Relaxed structures from a DFT study of an O vacancy near the interface of amorphous Al2O3 on amorphous SiO2

They can include metastable forms and reference structures, such as a clean host or a free molecule. Learned potentials proposed many of the starting structures, and made any amorphous part.

A periodic cell (Al52O147Si35, charge +1, net moment 1 μB), relaxed in r2SCAN:
234
Lattice="11 0 0 0 11 0 0 0 24.3453" pbc="T T T"
Al 2.434 8.33 0.031
Al 5.385 0.957 0.144
Al 2.529 2.872 0.129
O 2.852 6.317 0.185
Si 7.132 7.38 0.217
O 1.057 1.9 0.38
Si 8.865 5.1 0.393
O 4.241 8.62 0.352
O 4.107 2.137 0.502
Al 5.966 4.797 0.575
O 2.483 10.237 0.584
Al 1.011 0.137 0.743
Al 10.58 2.792 0.823
O 7.618 4.299 1.12
O 6.067 6.519 1.158
Al 9.855 7.702 1.227
O 8.098 8.267 1.224
O 9.527 5.971 1.624
Al 3.924 9.894 1.646
O 5.158 0.16 1.748
O 1.877 7.967 1.687
O 2.616 3.644 1.763
Al 2.36 6.277 1.93
O 5.413 4.102 2.079
Al 4.162 2.928 2.185
O 10.879 3.445 2.396
O 0.645 10.829 2.475
Al 8.487 1.291 2.591
O 10.522 8.493 2.588
O 7.542 10.829 2.718
Al 7.409 9.076 2.793
O 1.132 5.462 2.876
Al 5.408 6.779 2.893
O 5.762 8.487 2.862
Al 1.273 9.137 2.883
Al 7.102 4.124 2.998
Al 10.289 5.097 2.984
O 7.075 2.264 3.086
Al 1.502 3.645 3.212
O 3.662 6.411 3.18
O 3.079 9.825 3.187
Al 5.907 0.851 3.265
O 4.428 1.977 3.634
O 8.741 4.343 3.672
Al 0.368 0.818 3.913
O 9.652 1.359 3.898
O 1.674 1.962 3.891
O 6.364 5.63 3.899
O 8.363 8.364 4.06
O 10.151 6.238 4.298
Al 10.189 7.967 4.324
O 2.756 4.056 4.425
O 0.986 8.491 4.512
Al 3.873 10.239 4.7
O 5.565 10.79 4.657
Al 3.038 5.735 4.813
Al 3.173 2.318 4.999
O 10.886 3.36 5.346
Al 9.136 5.175 5.349
Al 9.44 2.378 5.373
O 0.271 10.853 5.427
O 3.01 0.505 5.593
O 3.559 8.761 5.628
O 4.429 5.683 5.812
Al 6.23 5.932 5.751
Al 7.887 8.204 5.79
O 8.394 3.628 6.042
O 8.002 6.377 5.984
Al 1.867 8.286 5.989
O 6.104 7.723 6.139
O 7.982 10.032 6.08
Al 6.51 0.011 6.22
O 2.003 6.549 6.152
O 9.837 8.34 6.154
Al 9.705 10.402 6.423
Al 1.609 0.121 6.583
O 6.573 1.66 6.55
O 9.538 1.222 6.675
O 3.556 2.939 6.672
O 10.303 5.476 6.717
Al 4.73 8.493 6.912
Al 0.015 3.93 6.991
O 6.126 4.579 7.002
Al 7.129 3.148 7.14
O 5.596 9.981 7.247
Al 4.366 4.531 7.27
O 1.684 9.492 7.351
Al 9.825 6.896 7.628
O 1.282 1.446 7.671
O 1.582 4.214 7.654
Al 1.866 5.92 7.919
Al 2.544 2.785 8.24
O 10.117 10.481 8.163
Al 10.526 1.307 8.313
O 10.144 3.104 8.329
O 3.595 5.87 8.328
O 0.465 6.971 8.453
O 8.753 8.118 8.491
O 3.993 8.748 8.531
O 8.72 5.694 8.74
O 7.381 3.279 8.938
O 4.279 3.595 8.956
Al 2.427 9.384 9.023
Al 5.706 9.617 8.999
Al 8.93 9.71 9.212
Al 9.002 4.039 9.32
O 7.322 10.404 9.298
Al 7.741 6.997 9.4
O 6.221 7.925 9.611
O 5.054 0.131 9.704
Al 5.854 3.647 9.822
O 1.935 2.721 9.919
O 2.427 10.867 9.958
Al 3.748 5.336 10.127
O 1.768 5.458 10.087
O 10.839 1.037 10.153
Al 0.681 6.885 10.239
O 1.901 8.208 10.308
O 5.636 5.293 10.376
Al 6.672 0.658 10.503
Al 1.583 1.241 10.814
O 9.523 9.873 10.817
O 8.3 1.236 10.905
O 9.809 4.154 10.863
O 5.918 2.41 11.094
O 7.782 6.754 11.132
O 4.011 6.863 11.127
Al 4.034 10.842 11.108
Si 9.657 0.42 11.186
Al 1.514 3.963 11.236
Al 5.869 6.979 11.225
O 10.314 7.267 11.163
Si 2.944 7.987 11.622
O 3.319 4.164 11.653
O 3.712 9.325 11.855
O 5.819 10.93 11.932
O 3.074 0.973 12.072
Si 9.059 7.084 12.139
O 0.946 2.387 12.177
O 7.604 3.988 12.188
Si 9.186 4.295 12.359
O 0.904 5.007 12.528
Si 6.443 2.98 12.584
O 10.203 0.625 12.693
O 2.003 7.405 12.778
O 6.027 7.783 12.784
O 9.267 5.754 13.027
O 8.597 8.259 13.141
Si 10.79 2.016 13.298
O 5.316 3.898 13.298
Si 3.707 4.041 13.255
O 9.734 3.204 13.385
Si 6.108 0.262 13.493
O 6.866 1.713 13.499
Si 1.63 5.999 13.543
Si 3.248 1.115 13.707
Si 7.099 8.431 13.793
O 3.126 2.704 13.986
O 3.056 5.316 14.017
O 6.918 10.037 14.112
O 4.667 0.512 14.178
O 2.152 0.232 14.483
O 0.654 6.396 14.746
O 0.16 1.757 14.839
O 7.052 7.744 15.257
Si 1.051 0.649 15.598
O 0.229 10.382 16.122
Si 10.958 6.532 16.18
O 9.777 5.446 16.436
O 10.317 8.005 16.412
Si 6.861 7.862 16.848
O 1.772 1.324 16.854
O 5.388 7.312 17.233
Si 10.671 9.351 17.233
O 1.117 6.306 17.275
O 7.071 9.438 17.311
O 8.131 1.206 17.609
O 7.79 6.753 17.578
O 1.68 3.766 17.693
Si 8.82 5.53 17.75
O 8.157 4.031 17.948
O 3.207 8.37 17.941
O 9.436 9.997 18.034
Si 7.952 10.603 18.073
Si 1.836 2.242 18.154
Si 1.85 5.27 18.247
O 3.407 5.718 18.251
Si 4.208 7.137 18.284
O 0.697 8.987 18.416
Si 7.984 2.54 18.587
O 3.275 2.015 18.869
O 9.731 6.037 19.001
Si 2.176 9.009 19
O 0.725 1.756 19.265
O 6.507 2.299 19.253
O 2.555 10.529 19.31
O 7.288 10.781 19.562
O 1.133 5.286 19.715
O 9.041 2.464 19.846
O 4.704 7.261 19.846
Si 3.307 0.797 19.936
Si 6.309 0.947 20.144
O 4.811 0.382 20.202
Si 10.68 5.759 20.278
O 2.309 8.111 20.349
Si 0.797 1.383 20.855
Si 3.64 7.507 21.045
O 9.804 4.704 21.126
O 2.393 1.263 21.226
Si 9.555 3.144 21.232
O 0.057 0.032 21.34
O 10.955 6.902 21.358
O 6.56 1.316 21.68
O 10.991 2.52 21.677
O 3.332 6.181 21.913
O 4.269 8.603 22.061
O 9.874 8.99 22.269
O 8.457 2.91 22.406
Si 10.993 7.867 22.634
Si 10.123 10.539 22.58
O 8.722 0.323 22.687
Si 7.684 1.542 22.786
O 1.486 8.396 22.957
O 2.453 4.04 23.25
Si 3.398 5.338 23.282
Si 5.071 9.106 23.332
O 5.159 10.676 23.389
O 6.49 8.323 23.461
O 4.923 4.873 23.595
O 7.995 6.18 23.852
O 10.508 7.271 24.061
O 10.755 10.636 24.065
O 6.951 1.667 24.229
O 9.958 4.078 24.21

A periodic cell (Al52O147Si35, charge +1, net moment 1 μB), relaxed in r2SCAN:
234
Lattice="11 0 0 0 11 0 0 0 24.3453" pbc="T T T"
Al 2.774 2.768 0.124
Al 2.368 8.486 0.062
Al 5.523 0.873 0.155
O 1.214 1.93 0.193
Si 7.096 7.427 0.225
Al 0.312 3.486 0.288
Si 8.844 5.17 0.299
O 2.754 6.429 0.277
O 4.183 8.688 0.404
O 4.347 2.15 0.473
Al 5.891 4.804 0.553
O 2.438 10.347 0.575
Al 0.935 0.248 0.722
O 7.6 4.317 0.972
O 6.012 6.527 1.11
Al 9.813 7.762 1.243
O 8.057 8.296 1.244
O 9.502 6.004 1.57
O 1.847 8.111 1.725
Al 3.852 9.989 1.659
O 5.183 0.139 1.762
O 2.74 3.495 1.763
O 0.041 3.592 2.042
Al 2.359 6.464 2.026
O 5.455 4.144 2.104
Al 4.3 2.887 2.226
Al 8.52 1.274 2.47
O 0.613 10.905 2.456
O 10.488 8.547 2.605
Al 7.401 9.081 2.843
O 7.526 10.826 2.807
Al 10.321 5.096 2.885
O 1.202 5.499 2.878
Al 5.44 6.758 2.913
O 5.785 8.452 2.911
Al 1.216 9.245 2.92
O 7.072 2.261 3.031
Al 7.155 4.103 2.953
Al 1.571 3.661 3.12
O 3.685 6.467 3.215
O 3.045 9.914 3.21
Al 5.969 0.817 3.298
O 8.812 4.307 3.575
O 4.46 1.943 3.672
Al 0.322 0.887 3.894
O 9.624 1.407 3.87
O 1.642 2.013 3.888
O 6.418 5.612 3.896
O 8.368 8.348 4.08
O 10.171 6.228 4.226
Al 10.184 7.959 4.327
O 2.79 4.066 4.387
O 0.98 8.504 4.513
Al 3.869 10.268 4.721
O 5.565 10.777 4.69
Al 3.051 5.736 4.819
Al 3.165 2.334 4.991
Al 9.398 2.392 5.335
O 10.834 3.398 5.316
Al 9.177 5.163 5.292
O 0.255 10.879 5.396
O 2.993 0.533 5.598
O 3.563 8.773 5.626
O 4.451 5.681 5.804
Al 6.263 5.916 5.752
Al 7.896 8.194 5.805
O 8.34 3.647 5.966
O 8.035 6.363 5.959
Al 1.872 8.295 5.984
O 2.014 6.556 6.146
O 7.984 10.025 6.089
Al 6.514 0.006 6.238
O 6.123 7.7 6.17
O 9.846 8.326 6.154
Al 9.697 10.431 6.4
Al 1.585 0.137 6.566
O 6.574 1.655 6.576
O 9.522 1.248 6.654
O 3.548 2.96 6.663
O 10.309 5.487 6.689
Al 4.734 8.481 6.907
Al 0.008 3.937 6.967
O 6.131 4.588 7.025
Al 7.133 3.154 7.13
Al 4.37 4.54 7.267
O 1.673 9.508 7.336
O 5.598 9.967 7.252
O 1.57 4.221 7.64
Al 9.818 6.9 7.601
O 1.263 1.464 7.653
Al 1.857 5.925 7.912
O 10.108 10.501 8.14
Al 2.535 2.796 8.226
Al 10.51 1.326 8.295
O 10.129 3.121 8.306
O 3.587 5.872 8.32
O 0.455 6.976 8.444
O 8.745 8.125 8.474
O 3.982 8.743 8.523
O 8.721 5.704 8.729
O 7.388 3.284 8.931
O 4.274 3.601 8.951
Al 2.419 9.391 9.006
Al 5.699 9.612 8.999
Al 8.926 9.719 9.19
Al 9 4.052 9.311
O 7.316 10.405 9.292
Al 7.742 7.006 9.395
O 6.216 7.925 9.61
O 5.047 0.13 9.695
Al 5.855 3.651 9.808
O 1.927 2.729 9.904
O 2.418 10.873 9.944
O 10.828 1.05 10.136
Al 3.745 5.335 10.116
O 1.756 5.465 10.08
Al 0.667 6.894 10.229
O 1.89 8.215 10.295
O 5.633 5.293 10.371
Al 6.665 0.659 10.493
Al 1.573 1.248 10.796
O 9.526 9.874 10.795
O 8.293 1.233 10.904
O 9.81 4.16 10.854
O 5.914 2.41 11.079
O 7.779 6.759 11.128
O 4.004 6.865 11.111
Al 4.024 10.845 11.095
Si 9.653 0.421 11.171
Al 1.505 3.971 11.224
Al 5.862 6.977 11.217
O 10.311 7.272 11.172
O 3.312 4.167 11.642
Si 2.938 7.99 11.604
O 3.705 9.328 11.841
O 5.812 10.93 11.922
O 3.067 0.978 12.06
Si 9.05 7.084 12.144
O 0.94 2.392 12.161
O 7.599 3.988 12.171
Si 9.181 4.294 12.347
O 0.902 5.005 12.527
Si 6.44 2.978 12.568
O 10.208 0.621 12.678
O 2.001 7.408 12.763
O 6.011 7.774 12.783
O 9.261 5.748 13.025
Si 3.704 4.043 13.241
O 8.578 8.243 13.162
Si 10.786 2.017 13.28
O 5.312 3.894 13.285
O 9.723 3.197 13.37
Si 6.102 0.263 13.482
O 6.863 1.712 13.487
Si 1.635 6.003 13.53
Si 3.244 1.12 13.693
Si 7.074 8.424 13.8
O 3.118 2.709 13.976
O 3.061 5.321 14.005
O 6.903 10.034 14.107
O 4.662 0.519 14.168
O 2.15 0.235 14.473
O 0.668 6.408 14.739
O 0.161 1.766 14.823
O 6.984 7.75 15.272
Si 1.04 0.649 15.578
O 0.207 10.382 16.084
Si 10.989 6.537 16.179
O 9.827 5.434 16.449
O 10.336 8.002 16.423
O 1.746 1.301 16.856
Si 6.871 7.863 16.872
Si 10.69 9.36 17.222
O 1.158 6.322 17.266
O 7.107 9.439 17.319
O 5.431 7.318 17.367
O 7.823 6.742 17.546
O 8.159 1.206 17.608
O 1.74 3.77 17.655
Si 8.87 5.546 17.759
O 8.241 4.037 18.006
O 9.467 10 18.048
Si 1.875 2.247 18.128
O 3.275 8.406 18.05
Si 7.984 10.606 18.081
Si 1.871 5.268 18.233
O 3.423 5.72 18.266
Si 4.226 7.131 18.382
O 0.751 9.031 18.383
Si 8.036 2.53 18.601
O 3.325 1.975 18.805
O 9.777 6.135 18.985
Si 2.186 9.026 19.06
O 0.785 1.827 19.281
O 6.555 2.312 19.268
O 2.55 10.53 19.465
O 7.32 10.787 19.569
O 1.131 5.256 19.694
Si 3.355 0.828 19.947
O 9.084 2.379 19.864
O 4.633 7.164 19.978
O 4.854 0.397 20.202
Si 6.354 0.958 20.158
Si 10.686 5.754 20.264
O 2.237 8.066 20.378
Si 0.881 1.472 20.87
O 9.733 4.685 21.003
Si 3.523 7.434 21.131
O 2.487 1.419 21.228
Si 9.57 3.131 21.221
O 0.199 0.098 21.344
O 10.992 6.786 21.448
O 6.589 1.329 21.699
O 0.047 2.6 21.691
O 3.141 6.099 22
O 9.974 9.008 22.102
O 4.179 8.508 22.151
O 8.505 2.891 22.419
O 8.793 0.294 22.515
Si 10.207 10.541 22.506
Si 0.013 7.88 22.619
Si 7.769 1.493 22.767
O 1.509 8.4 22.941
Si 3.146 5.383 23.436
Si 5.003 9.115 23.362
O 5.091 10.687 23.35
O 6.441 8.382 23.488
O 2.033 4.141 23.625
O 4.603 4.727 23.748
O 7.968 6.281 23.803
O 10.015 4.358 23.952
O 10.77 10.604 24.014
O 10.485 7.412 24.071
O 7.097 1.515 24.235

A periodic cell (Al52O147Si35, charge +2), relaxed in r2SCAN:
234
Lattice="11 0 0 0 11 0 0 0 24.3453" pbc="T T T"
O 7.24 1.408 0.03
Al 2.847 2.765 0.078
Al 2.394 8.456 0.063
Al 5.587 0.848 0.204
O 1.289 1.92 0.171
Al 0.402 3.509 0.23
Si 7.093 7.389 0.205
Si 8.847 5.133 0.285
O 2.756 6.423 0.274
O 4.209 8.65 0.422
O 4.42 2.15 0.489
Al 5.893 4.781 0.538
O 2.48 10.317 0.573
Al 1.005 0.239 0.697
O 7.6 4.263 0.958
O 6.011 6.496 1.104
O 8.041 8.265 1.237
Al 9.801 7.724 1.255
O 9.463 5.97 1.575
O 2.749 3.499 1.726
O 1.841 8.097 1.724
Al 3.87 9.932 1.685
O 5.174 0.119 1.798
O 0.025 3.524 1.996
Al 2.337 6.445 2.021
O 5.458 4.151 2.109
Al 4.291 2.906 2.232
O 0.605 10.888 2.425
O 10.468 8.529 2.612
Al 8.36 1.233 2.695
O 1.157 5.461 2.812
Al 7.375 9.012 2.835
O 7.513 10.77 2.795
Al 10.303 5.049 2.864
Al 5.403 6.734 2.903
O 5.742 8.435 2.891
Al 1.198 9.217 2.922
Al 7.132 4.139 2.96
O 7.004 2.248 3.053
Al 1.563 3.641 3.078
O 3.653 6.443 3.219
O 3.027 9.894 3.223
Al 5.841 0.809 3.339
O 8.8 4.243 3.555
O 4.431 1.957 3.678
O 9.666 1.449 3.772
Al 0.362 0.855 3.874
O 1.648 2.001 3.854
O 6.41 5.615 3.892
O 8.341 8.308 4.078
O 10.148 6.189 4.207
Al 10.169 7.924 4.332
O 2.758 4.062 4.366
O 0.969 8.465 4.515
O 5.526 10.745 4.702
Al 3.029 5.721 4.847
Al 3.828 10.228 4.752
Al 3.129 2.336 5
Al 9.419 2.395 5.331
O 10.849 3.384 5.314
Al 9.165 5.152 5.302
O 0.242 10.861 5.366
O 2.96 0.521 5.592
O 3.536 8.738 5.65
O 4.44 5.659 5.804
Al 6.246 5.904 5.763
Al 7.878 8.174 5.814
O 8.334 3.627 5.948
O 8.017 6.345 5.954
Al 1.839 8.262 6.008
O 9.828 8.322 6.144
O 7.961 10.01 6.064
O 1.994 6.527 6.173
O 6.105 7.684 6.18
Al 6.492 10.983 6.255
Al 9.678 10.392 6.396
O 6.567 1.644 6.518
Al 1.559 0.119 6.572
O 9.513 1.215 6.601
O 3.525 2.952 6.656
O 10.291 5.472 6.693
Al 4.712 8.453 6.935
Al 0.006 3.928 6.975
O 6.123 4.564 7.011
Al 7.124 3.132 7.12
Al 4.362 4.521 7.278
O 1.642 9.495 7.343
O 5.573 9.948 7.262
O 1.239 1.454 7.646
Al 9.799 6.869 7.638
O 1.561 4.205 7.654
Al 1.85 5.901 7.976
O 10.074 10.496 8.134
Al 2.53 2.781 8.241
Al 10.497 1.309 8.301
O 10.095 3.098 8.285
O 3.594 5.857 8.33
O 0.433 6.962 8.462
O 8.717 8.113 8.469
O 3.954 8.733 8.537
O 8.697 5.69 8.737
O 7.369 3.262 8.92
O 4.268 3.568 8.939
Al 2.395 9.385 9.027
Al 5.675 9.605 9.018
Al 8.9 9.708 9.198
Al 8.979 4.032 9.316
O 7.295 10.404 9.287
Al 7.715 6.996 9.409
O 6.193 7.922 9.624
O 5.027 0.127 9.703
Al 5.84 3.638 9.812
O 1.91 2.721 9.911
O 2.398 10.873 9.95
O 10.812 1.043 10.135
Al 3.74 5.337 10.139
O 1.75 5.464 10.058
Al 0.648 6.888 10.256
O 1.873 8.206 10.313
O 5.619 5.285 10.369
Al 6.648 0.656 10.503
Al 1.556 1.243 10.814
O 9.801 4.151 10.848
O 9.509 9.87 10.796
O 8.279 1.228 10.902
O 5.895 2.403 11.083
O 7.755 6.758 11.141
O 3.99 6.858 11.137
Al 4.011 10.847 11.111
Si 9.638 0.416 11.176
Al 1.488 3.967 11.229
Al 5.849 6.976 11.248
O 10.279 7.273 11.173
O 3.294 4.167 11.642
Si 2.923 7.988 11.627
O 3.7 9.322 11.842
O 5.796 10.93 11.931
O 3.036 0.963 12.079
O 0.922 2.4 12.167
O 7.585 3.981 12.15
Si 9.029 7.082 12.159
Si 9.165 4.287 12.343
O 0.883 5.035 12.505
Si 6.423 2.98 12.57
O 10.203 0.618 12.678
O 1.982 7.419 12.789
O 6.003 7.766 12.816
O 9.243 5.739 13.025
Si 3.688 4.044 13.246
O 8.566 8.239 13.179
Si 10.771 2.016 13.29
O 5.298 3.906 13.278
O 9.703 3.192 13.368
Si 6.088 0.265 13.492
O 6.844 1.717 13.491
Si 1.608 6.008 13.545
Si 3.225 1.116 13.714
Si 7.066 8.428 13.828
O 3.108 2.708 13.978
O 3.032 5.316 14.007
O 6.897 10.042 14.114
O 4.646 0.514 14.175
O 2.137 0.242 14.512
O 0.148 1.774 14.832
O 0.637 6.392 14.761
O 6.996 7.783 15.314
Si 1.016 0.659 15.606
O 0.167 10.4 16.107
Si 10.966 6.54 16.207
O 9.798 5.445 16.489
O 10.327 8.011 16.46
O 1.709 1.306 16.896
Si 6.856 7.882 16.913
O 1.139 6.321 17.292
Si 10.664 9.378 17.252
O 5.405 7.329 17.369
O 7.071 9.451 17.402
O 7.798 6.755 17.596
O 8.117 1.219 17.689
O 1.75 3.773 17.692
Si 8.843 5.555 17.801
O 8.22 4.044 18.07
O 3.258 8.432 18.071
O 9.441 10.011 18.088
Si 1.872 2.25 18.165
Si 7.957 10.616 18.158
Si 1.859 5.276 18.261
O 3.405 5.746 18.309
Si 4.21 7.156 18.395
O 0.737 9.074 18.412
Si 8.016 2.544 18.677
O 3.325 1.966 18.836
O 9.751 6.135 19.031
Si 2.172 9.048 19.085
O 0.788 1.849 19.336
O 6.555 2.338 19.394
O 2.555 10.536 19.534
O 1.115 5.252 19.722
O 7.315 10.807 19.665
O 9.081 2.384 19.932
Si 3.358 0.841 19.997
O 4.636 7.207 19.99
O 4.851 0.422 20.301
Si 6.352 0.976 20.266
Si 10.674 5.752 20.293
O 2.219 8.071 20.395
Si 0.891 1.485 20.918
O 9.737 4.688 21.066
Si 3.518 7.458 21.132
O 2.496 1.452 21.28
Si 9.57 3.135 21.282
O 0.238 0.092 21.393
O 10.985 6.795 21.468
O 6.563 1.346 21.831
O 0.042 2.591 21.763
O 3.156 6.112 22.002
O 4.143 8.534 22.178
O 9.969 9.016 22.169
O 8.803 0.292 22.486
O 8.512 2.89 22.501
Si 10.222 10.551 22.534
Si 0.004 7.871 22.646
Si 7.803 1.477 22.833
O 1.488 8.414 22.974
Si 3.146 5.387 23.425
Si 5.016 9.095 23.374
O 5.154 10.663 23.409
O 6.439 8.329 23.458
O 2.033 4.139 23.614
O 4.58 4.684 23.757
O 7.957 6.234 23.792
O 10.044 4.344 23.962
O 10.48 7.372 24.091
O 10.725 10.688 24.067

A periodic cell (Al52O147Si35, charge +1, net moment 1 μB), relaxed in r2SCAN:
234
Lattice="11 0 0 0 11 0 0 0 24.3453" pbc="T T T"
O 1.125 2.076 0.012
Al 2.232 8.808 0.075
Al 5.492 0.927 0.16
Al 2.716 2.83 0.165
Si 8.913 5.124 0.285
O 2.803 6.341 0.265
Si 7.118 7.383 0.251
O 4.29 2.176 0.428
O 4.053 8.843 0.373
Al 5.959 4.761 0.516
O 2.326 10.571 0.64
Al 0.778 0.478 0.828
O 7.66 4.263 0.91
O 6.036 6.473 1.116
Al 9.84 7.688 1.292
O 8.086 8.235 1.265
O 9.572 5.91 1.568
O 1.795 8.231 1.693
Al 3.762 10.116 1.687
O 5.128 0.216 1.766
O 2.743 3.49 1.769
Al 2.292 6.535 1.949
O 5.469 4.111 2.05
Al 4.304 2.859 2.22
O 0.49 0.141 2.547
Al 8.518 1.22 2.554
O 1.139 5.428 2.606
O 10.461 8.586 2.61
O 10.952 3.237 2.82
O 7.474 10.782 2.77
Al 10.334 4.936 2.924
Al 5.39 6.748 2.893
O 5.781 8.427 2.874
Al 7.405 9.038 2.851
O 7.055 2.243 2.985
Al 7.099 4.072 2.981
Al 1.118 9.436 2.95
Al 1.627 3.666 3.148
O 3.615 6.517 3.185
O 2.987 10.008 3.234
Al 5.97 0.817 3.308
O 8.698 4.378 3.627
O 4.53 2.001 3.715
O 1.863 1.993 3.923
O 6.317 5.589 3.914
Al 0.195 1.45 3.987
O 9.379 1.292 4.081
O 8.367 8.269 4.076
O 10.232 6.157 4.224
Al 10.205 7.905 4.32
O 2.775 4.152 4.43
O 0.961 8.558 4.498
Al 3.852 10.303 4.742
O 5.566 10.753 4.679
Al 3.074 5.809 4.817
Al 3.227 2.349 5.031
Al 9.118 5.143 5.272
O 10.864 2.829 5.514
O 0.204 10.979 5.455
Al 9.215 2.169 5.59
O 3.571 8.768 5.593
O 3.057 0.544 5.697
Al 6.234 5.926 5.758
Al 7.924 8.163 5.81
O 4.428 5.756 5.861
O 8.029 6.329 5.995
Al 1.866 8.335 5.956
O 8.388 3.632 6.064
O 1.978 6.587 6.098
O 8.024 9.967 6.089
O 6.143 7.709 6.162
O 9.862 8.22 6.151
Al 6.562 10.971 6.204
O 6.678 1.652 6.416
Al 9.746 10.368 6.459
Al 1.57 0.169 6.553
O 10.333 5.325 6.625
O 3.566 2.976 6.697
O 9.351 1.101 6.943
Al 4.746 8.501 6.876
Al 10.987 3.753 6.99
O 6.099 4.57 7.009
Al 7.095 3.144 7.14
O 5.624 9.98 7.247
Al 4.342 4.553 7.291
O 1.698 9.511 7.317
O 1.54 4.168 7.643
Al 9.799 6.771 7.551
O 1.273 1.418 7.744
Al 1.808 5.886 7.793
O 10.214 10.341 8.207
Al 2.522 2.771 8.264
O 3.505 5.842 8.329
Al 10.517 1.216 8.392
O 10.14 3.03 8.39
O 0.426 6.869 8.416
O 8.756 8.038 8.464
O 4.006 8.734 8.501
O 8.71 5.612 8.701
O 7.341 3.228 8.94
O 4.247 3.593 8.988
Al 2.434 9.382 8.98
Al 5.725 9.574 8.988
Al 8.959 9.622 9.214
Al 8.985 3.972 9.328
O 7.349 10.344 9.309
Al 7.742 6.93 9.373
O 6.224 7.873 9.592
O 5.073 0.084 9.712
Al 5.826 3.611 9.843
O 1.927 2.693 9.955
O 2.445 10.839 9.969
Al 3.698 5.298 10.123
O 10.836 0.959 10.212
O 1.741 5.411 10.177
Al 0.672 6.84 10.192
O 1.889 8.178 10.248
O 5.619 5.261 10.376
Al 6.683 0.599 10.509
Al 1.583 1.201 10.829
O 9.496 9.803 10.848
O 8.297 1.183 10.942
O 9.78 4.116 10.877
O 5.905 2.374 11.115
O 7.787 6.705 11.112
O 4 6.835 11.096
Al 4.028 10.802 11.106
Si 9.64 0.345 11.228
Al 5.858 6.941 11.194
O 10.324 7.212 11.155
Al 1.501 3.925 11.278
Si 2.921 7.952 11.572
O 3.315 4.127 11.687
O 3.686 9.284 11.85
O 5.809 10.892 11.944
O 3.075 0.931 12.099
Si 9.06 7.04 12.121
O 0.931 2.329 12.201
O 7.578 3.969 12.207
Si 9.163 4.259 12.368
Si 6.43 2.947 12.597
O 0.892 4.906 12.625
O 10.178 0.568 12.741
O 1.979 7.347 12.72
O 6.023 7.752 12.756
O 9.262 5.72 13.033
O 8.594 8.21 13.135
Si 10.763 1.978 13.304
O 5.312 3.861 13.335
Si 3.705 4.02 13.28
O 9.695 3.154 13.391
Si 6.107 0.231 13.496
O 6.863 1.681 13.514
Si 1.637 5.971 13.54
Si 3.257 1.096 13.725
Si 7.092 8.399 13.762
O 3.123 2.682 14.017
O 3.067 5.308 14.041
O 6.923 10.003 14.106
O 4.673 0.483 14.201
O 2.171 0.235 14.549
O 0.683 6.445 14.746
O 0.147 1.758 14.854
O 7.014 7.723 15.241
Si 1.04 0.667 15.615
O 0.226 10.392 16.134
Si 10.985 6.575 16.166
O 9.83 5.464 16.447
O 10.309 8.026 16.433
Si 6.869 7.881 16.825
O 1.692 1.348 16.916
Si 10.681 9.368 17.247
O 1.142 6.386 17.276
O 5.407 7.381 17.303
O 7.12 9.458 17.273
O 7.787 6.754 17.544
O 8.181 1.22 17.576
O 1.752 3.846 17.667
Si 8.86 5.583 17.739
O 8.251 4.061 17.989
O 3.277 8.502 18.038
Si 1.857 2.329 18.147
O 9.463 10.016 18.077
Si 7.98 10.618 18.052
Si 1.873 5.349 18.237
O 3.417 5.814 18.282
Si 4.233 7.223 18.355
O 0.725 9.02 18.423
Si 8.028 2.549 18.542
O 3.294 2.039 18.843
O 9.748 6.183 18.981
Si 2.176 9.07 19.063
O 6.549 2.334 19.202
O 0.754 1.977 19.333
O 2.477 10.598 19.47
O 7.293 10.815 19.528
O 1.121 5.325 19.698
O 9.085 2.412 19.833
O 4.688 7.276 19.933
Si 3.335 0.863 19.951
Si 6.335 0.991 20.111
O 4.834 0.426 20.174
Si 10.68 5.847 20.247
O 2.276 8.116 20.376
Si 0.88 1.515 20.873
O 9.752 4.742 21
Si 3.595 7.523 21.11
Si 9.49 3.205 21.162
O 2.462 1.438 21.253
O 0.06 0.248 21.36
O 10.976 6.855 21.452
O 6.584 1.42 21.628
O 0.068 2.741 21.753
O 3.24 6.18 21.959
O 4.225 8.616 22.111
O 9.961 9.076 22.12
O 8.517 2.919 22.399
O 8.705 0.315 22.565
Si 0.002 7.947 22.64
Si 10.139 10.603 22.558
Si 7.706 1.545 22.759
O 1.493 8.51 22.921
O 2.18 4.113 23.347
O 5.188 10.721 23.338
Al 0.457 3.441 23.408
Si 3.277 5.429 23.38
Si 5.001 9.156 23.389
O 6.389 8.343 23.562
O 4.721 4.751 23.655
O 8.024 6.267 23.81
O 10.129 4.366 23.923
O 10.761 10.708 24.025
O 10.503 7.455 24.084
O 7.02 1.652 24.196
